Relaxed surfaces of Lu (P63/mmc)

Miller indices refer to the conventional cell with roughly a = 3.5 Å, c = 5.5 Å. A slab's termination, or an adsorbate's site, needn't be the most stable one. Unless it was free, the lattice is the bulk crystal's, which may come from another functional.

A (10-11) slab (Lu12, net moment 6.2 μB), relaxed in r2SCAN+rVV10:
12
Lattice="3.4558 0 0 1.7279 6.3211 0 0 0 28.8598" pbc="T T F"
Lu 3.456 2.794 7.706
Lu 1.728 5.635 8.143
Lu 1.728 1.318 10.235
Lu 3.456 4.234 10.707
Lu 1.728 6.222 12.89
Lu 1.728 2.813 13.346
Lu 3.456 4.815 15.514
Lu 3.456 1.406 15.969
Lu 1.728 3.394 18.152
Lu 3.456 6.31 18.625
Lu 3.456 1.992 20.716
Lu 1.728 4.834 21.154

A (10-10) slab (Lu10, net moment 4.6 μB), relaxed in r2SCAN+rVV10:
10
Lattice="3.4558 0 0 0 5.5678 0 0 0 28.2087" pbc="T T F"
Lu 1.728 4.176 7.689
Lu 0 1.392 8.697
Lu 0 4.176 10.576
Lu 1.728 1.392 11.608
Lu 1.728 4.176 13.614
Lu 0 1.392 14.595
Lu 0 4.176 16.601
Lu 1.728 1.392 17.633
Lu 1.728 4.176 19.511
Lu 0 1.392 20.52

A (0001) slab (Lu6, net moment 3 μB), relaxed in r2SCAN+rVV10:
6
Lattice="3.4558 0 0 -1.7279 2.9928 0 0 0 29.1594" pbc="T T F"
Lu 1.728 0.998 7.658
Lu 0 1.995 10.407
Lu 1.728 0.998 13.191
Lu 0 1.995 15.969
Lu 1.728 0.998 18.752
Lu 0 1.995 21.501

A (20-23) slab (Lu18, net moment 3.9 μB), relaxed in r2SCAN+rVV10:
18
Lattice="3.4558 0 0 1.7279 14.3042 0 0 0 24.7534" pbc="T T F"
Lu 1.728 0.163 7.923
Lu 1.728 3.795 7.929
Lu 3.456 6.594 8.759
Lu 3.456 10.325 8.929
Lu 3.456 1.967 10.151
Lu 1.728 12.921 10.238
Lu 1.728 4.768 11.125
Lu 1.728 8.19 11.143
Lu 3.456 10.883 12.179
Lu 1.728 0.242 12.575
Lu 3.456 2.935 13.61
Lu 3.456 6.357 13.629
Lu 1.728 12.508 14.516
Lu 1.728 9.158 14.603
Lu 1.728 0.799 15.824
Lu 1.728 4.53 15.994
Lu 3.456 7.33 16.824
Lu 3.456 10.962 16.83

A (30-31) slab (Lu22, net moment 9.1 μB), relaxed in r2SCAN+rVV10:
22
Lattice="3.4558 0 0 1.7279 16.9693 0 0 0 25.5505" pbc="T T F"
Lu 1.728 1.298 7.695
Lu 1.728 15.415 8.119
Lu 1.728 6.648 8.714
Lu 3.456 3.775 9.241
Lu 1.728 12.175 9.542
Lu 3.456 9.192 10.176
Lu 3.456 0.689 10.537
Lu 3.456 14.717 10.947
Lu 3.456 6.168 11.586
Lu 1.728 3.252 12.066
Lu 3.456 11.631 12.46
Lu 1.728 8.707 13.09
Lu 1.728 0.118 13.484
Lu 1.728 14.171 13.965
Lu 1.728 5.622 14.604
Lu 3.456 2.681 15.014
Lu 1.728 11.147 15.374
Lu 3.456 8.164 16.009
Lu 1.728 16.563 16.309
Lu 3.456 13.69 16.836
Lu 3.456 4.924 17.432
Lu 1.728 2.071 17.855

A (30-32) slab (Lu22, net moment 6 μB), relaxed in r2SCAN+rVV10:
22
Lattice="3.4558 0 0 0 17.7434 0 0 0 24.6312" pbc="T T F"
Lu 1.728 1.051 7.788
Lu 0 15.935 7.778
Lu 1.728 9.645 8.573
Lu 0 12.537 8.624
Lu 1.728 6.175 9.399
Lu 0 3.196 9.669
Lu 1.728 14.787 10.453
Lu 0 17.702 10.511
Lu 0 8.473 11.225
Lu 1.728 11.471 11.367
Lu 0 5.219 12.216
Lu 1.728 2.235 12.415
Lu 0 13.726 13.264
Lu 1.728 16.724 13.406
Lu 1.728 7.496 14.12
Lu 0 10.41 14.178
Lu 1.728 4.258 14.963
Lu 0 1.28 15.232
Lu 1.728 12.66 16.008
Lu 0 15.553 16.058
Lu 0 6.403 16.843
Lu 1.728 9.263 16.853

A (30-32) slab (Lu44, net moment 13 μB), relaxed in r2SCAN+rVV10:
44
Lattice="3.4558 0 0 0 35.4868 0 0 0 25.5703" pbc="T T F"
Lu 1.728 1.084 7.901
Lu 0 33.713 7.888
Lu 1.728 9.594 8.639
Lu 0 12.449 8.622
Lu 1.728 27.452 8.649
Lu 0 30.334 8.731
Lu 0 21.11 9.395
Lu 1.728 6.146 9.484
Lu 1.728 24.004 9.467
Lu 0 3.2 9.797
Lu 0 17.634 10.222
Lu 1.728 14.638 10.48
Lu 1.728 32.564 10.563
Lu 0 35.472 10.626
Lu 0 8.451 11.302
Lu 0 26.275 11.309
Lu 1.728 11.415 11.369
Lu 1.728 29.246 11.455
Lu 1.728 19.94 12.047
Lu 0 22.933 12.196
Lu 0 5.232 12.32
Lu 1.728 2.249 12.536
Lu 1.728 16.698 13.034
Lu 0 13.714 13.251
Lu 0 31.501 13.374
Lu 1.728 34.494 13.523
Lu 1.728 25.188 14.115
Lu 1.728 7.532 14.202
Lu 0 10.495 14.269
Lu 0 28.158 14.261
Lu 0 18.962 14.944
Lu 1.728 21.87 15.008
Lu 1.728 4.308 15.091
Lu 0 1.312 15.348
Lu 0 15.746 15.773
Lu 1.728 12.801 16.087
Lu 1.728 30.429 16.103
Lu 0 33.323 16.175
Lu 0 24.099 16.839
Lu 0 6.498 16.948
Lu 1.728 9.352 16.932
Lu 1.728 26.981 16.921
Lu 1.728 17.862 17.669
Lu 0 20.72 17.682

A (20-21) slab (Lu16, net moment 1.7 μB), relaxed in r2SCAN+rVV10:
16
Lattice="3.4558 0 0 1.7279 11.5307 0 0 0 25.5966" pbc="T T F"
Lu 1.728 1.187 7.716
Lu 1.728 9.843 7.923
Lu 1.728 6.458 9.071
Lu 3.456 3.51 9.443
Lu 3.456 0.32 10.506
Lu 3.456 8.856 10.677
Lu 3.456 5.705 11.944
Lu 1.728 2.74 12.203
Lu 3.456 11.061 13.393
Lu 1.728 8.095 13.652
Lu 1.728 4.945 14.919
Lu 3.456 1.95 15.09
Lu 1.728 10.29 16.153
Lu 3.456 7.343 16.526
Lu 3.456 3.957 17.673
Lu 1.728 1.083 17.881

A (10-15) slab (Lu22, net moment 9.2 μB), relaxed in r2SCAN+rVV10:
22
Lattice="3.4558 0 0 1.7279 15.9662 0 0 0 26.8941" pbc="T T F"
Lu 1.728 15.913 8.006
Lu 3.456 13.015 8.722
Lu 3.456 3.822 8.899
Lu 1.728 10.085 9.605
Lu 1.728 1.445 10.342
Lu 3.456 7.121 10.502
Lu 1.728 14.658 11.104
Lu 1.728 4.335 11.724
Lu 3.456 11.859 11.947
Lu 1.728 9.013 12.777
Lu 3.456 1.536 13.109
Lu 3.456 6.231 13.786
Lu 3.456 14.72 14.117
Lu 1.728 11.874 14.947
Lu 1.728 3.431 15.17
Lu 3.456 9.075 15.79
Lu 3.456 0.645 16.392
Lu 1.728 6.322 16.552
Lu 3.456 13.648 17.289
Lu 3.456 3.944 17.995
Lu 1.728 10.717 18.172
Lu 3.456 7.82 18.888

A (31-40) slab (Lu26, net moment 10.3 μB), relaxed in r2SCAN+rVV10:
26
Lattice="5.5678 0 0 0 12.4599 0 0 0 25.7539" pbc="T T F"
Lu 1.392 10.349 7.746
Lu 4.176 8.26 8.371
Lu 1.392 1.315 8.458
Lu 4.176 11.792 9.028
Lu 1.392 5.028 9.209
Lu 4.176 2.87 9.781
Lu 1.392 8.174 10.26
Lu 4.176 6.198 10.843
Lu 1.392 11.48 10.897
Lu 4.176 9.535 11.535
Lu 1.392 2.483 11.61
Lu 4.176 0.497 12.21
Lu 1.392 5.778 12.634
Lu 4.176 3.806 13.12
Lu 1.392 9.087 13.544
Lu 4.176 7.102 14.144
Lu 1.392 0.05 14.219
Lu 1.392 3.386 14.911
Lu 4.176 10.564 14.857
Lu 4.176 1.411 15.494
Lu 1.392 6.715 15.973
Lu 4.176 4.556 16.545
Lu 1.392 10.252 16.726
Lu 4.176 8.27 17.296
Lu 1.392 1.324 17.383
Lu 4.176 11.695 18.008

A (10-16) slab (Lu24, net moment 9.8 μB), relaxed in r2SCAN+rVV10:
24
Lattice="3.4558 0 0 0 18.8001 0 0 0 27.0578" pbc="T T F"
Lu 1.728 18.306 7.986
Lu 0 15.492 8.588
Lu 1.728 12.587 9.434
Lu 1.728 2.306 9.872
Lu 0 9.692 10.194
Lu 0 18.202 10.702
Lu 1.728 6.752 11.002
Lu 1.728 15.301 11.498
Lu 0 3.994 12.151
Lu 0 12.407 12.305
Lu 1.728 1.112 13.033
Lu 1.728 9.54 13.114
Lu 0 17.066 13.944
Lu 0 6.693 14.024
Lu 1.728 14.199 14.753
Lu 1.728 3.811 14.907
Lu 0 11.304 15.559
Lu 0 1.054 16.056
Lu 1.728 8.404 16.356
Lu 1.728 16.914 16.864
Lu 0 5.5 17.185
Lu 0 14.019 17.624
Lu 1.728 11.113 18.469
Lu 0 8.3 19.071

A (11-22) slab (Lu32, net moment 16.5 μB), relaxed in r2SCAN+rVV10:
32
Lattice="6.553 0 0 0 11.9711 0 0 0 26.9847" pbc="T T F"
Lu 1.24 9.983 7.808
Lu 4.516 10.966 7.808
Lu 0.283 0.969 9.137
Lu 3.591 2.014 9.138
Lu 0.315 6.964 9.138
Lu 3.559 8.009 9.137
Lu 5.912 9.953 10.545
Lu 2.636 10.997 10.545
Lu 5.941 3.978 10.627
Lu 2.664 5 10.627
Lu 5.001 1.011 12.001
Lu 1.739 2.002 12.02
Lu 5.016 6.976 12.02
Lu 1.724 7.968 12.001
Lu 4.11 3.992 13.494
Lu 0.834 4.986 13.494
Lu 4.071 9.978 13.491
Lu 0.795 10.971 13.491
Lu 3.166 0.991 14.965
Lu 6.458 1.982 14.984
Lu 3.181 6.996 14.984
Lu 6.442 7.988 14.965
Lu 2.269 3.967 16.439
Lu 5.546 5.011 16.439
Lu 2.241 9.964 16.358
Lu 5.518 10.985 16.358
Lu 1.314 0.979 17.847
Lu 4.623 2.023 17.847
Lu 1.346 6.955 17.847
Lu 4.59 8 17.847
Lu 0.389 3.997 19.177
Lu 3.666 4.981 19.177
